Relaxed structures: KNb0.5Sb0.5O3/KTaO3 on GdScO3(001)

Each layer is strained to the substrate's lattice, and an alloy is one ordered cell. In a superlattice, the layers' middles were held while the interfaces relaxed.

Bulk KNb0.5Sb0.5O3, strained in its (001) plane, started from a⁻a⁻c⁻ tilts (KNb0.5Sb0.5O3), relaxed in r2SCAN:
{"group": "I4/mmm", "cell": {"a": 5.601, "c": 7.968}, "sites": [["K", "4d", 0, 0.5, 0.25], ["Nb", "2a", 0, 0, 0], ["O", "4e", 0, 0, 0.25], ["O", "8h", 0.2499, 0.2499, 0.5], ["Sb", "2b", 0, 0, 0.5]]}

A superlattice of the two layers (24 K, 6 Nb, 72 O, 5 Sb and 13 Ta atoms), relaxed in r2SCAN:
120
Lattice="5.601 0 0 0 5.601 0 0.0001 0 47.9186" pbc="T T T"
Nb 0 0 -0.004
O 0 0 1.992
K 2.8 0 1.988
K 0 2.801 1.988
O 2.801 2.801 1.989
Sb 0 0 3.983
O 1.401 1.4 3.981
O 4.201 1.401 3.98
Nb 2.801 2.801 3.987
O 1.401 4.2 3.981
O 4.201 4.201 3.98
O 0 0 5.974
K 2.801 0 5.977
K 0 2.8 5.977
O 2.801 2.801 5.982
Nb 0 0 7.969
O 1.401 1.401 7.969
O 4.2 1.401 7.969
Sb 2.801 2.8 7.969
O 1.401 4.2 7.969
O 4.2 4.2 7.969
O 0 0 9.961
K 2.801 0 9.961
K 0 2.801 9.961
O 2.801 2.801 9.96
Sb 0 0 11.953
O 1.4 1.4 11.953
O 4.201 1.4 11.953
Nb 2.801 2.8 11.953
O 1.4 4.201 11.953
O 4.201 4.201 11.953
O 0 0 13.945
K 2.801 0 13.945
K 0 2.8 13.945
O 2.801 2.8 13.945
Nb 0 0 15.938
O 1.4 1.4 15.937
O 4.201 1.4 15.937
Sb 2.801 2.801 15.936
O 1.4 4.201 15.937
O 4.201 4.201 15.937
O 0 0 17.934
K 2.801 0 17.929
K 0 2.801 17.929
O 2.801 2.8 17.925
Sb 0 0 19.927
O 1.4 1.4 19.928
O 4.201 1.4 19.928
Nb 2.801 2.801 19.921
O 1.4 4.201 19.928
O 4.201 4.201 19.928
O 0 0 21.919
K 2.801 0 21.917
K 0 2.801 21.917
O 2.8 2.801 21.919
Ta 0 0 23.913
O 1.402 1.4 23.919
O 4.201 1.402 23.919
Ta 2.801 2.801 23.918
O 1.4 4.2 23.919
O 4.2 4.201 23.919
O 0 0 25.91
K 2.801 0 25.914
K 0 2.801 25.914
O 2.801 2.801 25.918
Ta 0 0 27.914
O 1.401 1.399 27.915
O 4.202 1.401 27.915
Ta 2.801 2.801 27.915
O 1.399 4.2 27.915
O 4.2 4.202 27.915
O 0 0 29.914
K 2.801 0 29.915
K 0 2.801 29.915
O 2.801 2.8 29.915
Ta 0 0 31.916
O 1.4 1.401 31.915
O 4.2 1.4 31.916
Ta 2.801 2.8 31.916
O 1.401 4.201 31.915
O 4.201 4.2 31.916
O 0.001 0 33.916
K 2.801 0 33.916
K 0 2.8 33.916
O 2.8 2.801 33.916
Ta 0 0 35.916
O 1.4 1.401 35.917
O 4.2 1.4 35.916
Ta 2.801 2.8 35.916
O 1.401 4.201 35.917
O 4.201 4.2 35.916
K 2.8 0 37.917
O 5.6 0 37.917
K 0 2.801 37.917
O 2.801 2.8 37.917
Ta 0 0 39.916
O 1.401 1.399 39.916
O 4.202 1.401 39.916
Ta 2.801 2.8 39.916
O 1.399 4.2 39.916
O 4.2 4.202 39.916
O 0 0 41.915
K 2.801 0 41.915
K 0 2.8 41.915
O 2.8 2.801 41.915
Ta 0 0 43.914
O 1.401 1.399 43.914
O 4.202 1.401 43.915
Ta 2.801 2.8 43.914
O 1.399 4.2 43.914
O 4.2 4.202 43.915
O 0 0 45.917
K 2.801 0 45.917
K 0 2.8 45.917
O 2.8 2.8 45.91
O 1.401 1.401 47.908
O 4.2 1.401 47.908
Ta 2.8 2.801 47.91
O 1.401 4.2 47.908
O 4.2 4.2 47.908
